Relaxed crystal structures

PbBiO2Cl (I4mm), relaxed in r2SCAN+rVV10:
{"group": "I4mm", "cell": {"a": 3.917, "c": 12.446}, "sites": [["Pb", "2a", 0, 0, 0], ["Bi", "2a", 0, 0, 0.3022], ["O", "4b", 0, 0.5, 0.3913], ["Cl", "2a", 0, 0, 0.658]]}

SrBiO2I (I4mm), relaxed in r2SCAN:
{"group": "I4mm", "cell": {"a": 4.066, "c": 13.949}, "sites": [["Bi", "2a", 0, 0, 0], ["Sr", "2a", 0, 0, 0.3338], ["O", "4b", 0, 0.5, 0.4313], ["I", "2a", 0, 0, 0.6868]]}

BaBiO2I (I4mm), relaxed in r2SCAN+rVV10:
{"group": "I4mm", "cell": {"a": 4.118, "c": 14.196}, "sites": [["Bi", "2a", 0, 0, 0], ["Ba", "2a", 0, 0, 0.3251], ["O", "4b", 0, 0.5, 0.4342], ["I", "2a", 0, 0, 0.6717]]}

LaSnO2Cl (I4mm), relaxed in r2SCAN:
{"group": "I4mm", "cell": {"a": 3.988, "c": 12.293}, "sites": [["Sn", "2a", 0, 0, 0], ["La", "2a", 0, 0, 0.3102], ["O", "4b", 0, 0.5, 0.4144], ["Cl", "2a", 0, 0, 0.6969]]}

CsZn2AsTe (I4mm), relaxed in r2SCAN:
{"group": "I4mm", "cell": {"a": 4.26, "c": 15.826}, "sites": [["As", "2a", 0, 0, 0], ["Te", "2a", 0, 0, 0.3023], ["Zn", "4b", 0, 0.5, 0.4153], ["Cs", "2a", 0, 0, 0.6418]]}

YBiO2Te (I4mm), relaxed in r2SCAN:
{"group": "I4mm", "cell": {"a": 3.947, "c": 12.648}, "sites": [["Bi", "2a", 0, 0, 0], ["Y", "2a", 0, 0, 0.3166], ["O", "4b", 0, 0.5, 0.4056], ["Te", "2a", 0, 0, 0.6663]]}

CaSbO2I (I4mm), relaxed in r2SCAN:
{"group": "I4mm", "cell": {"a": 3.871, "c": 13.784}, "sites": [["Sb", "2a", 0, 0, 0], ["Ca", "2a", 0, 0, 0.3403], ["O", "4b", 0, 0.5, 0.434], ["I", "2a", 0, 0, 0.703]]}
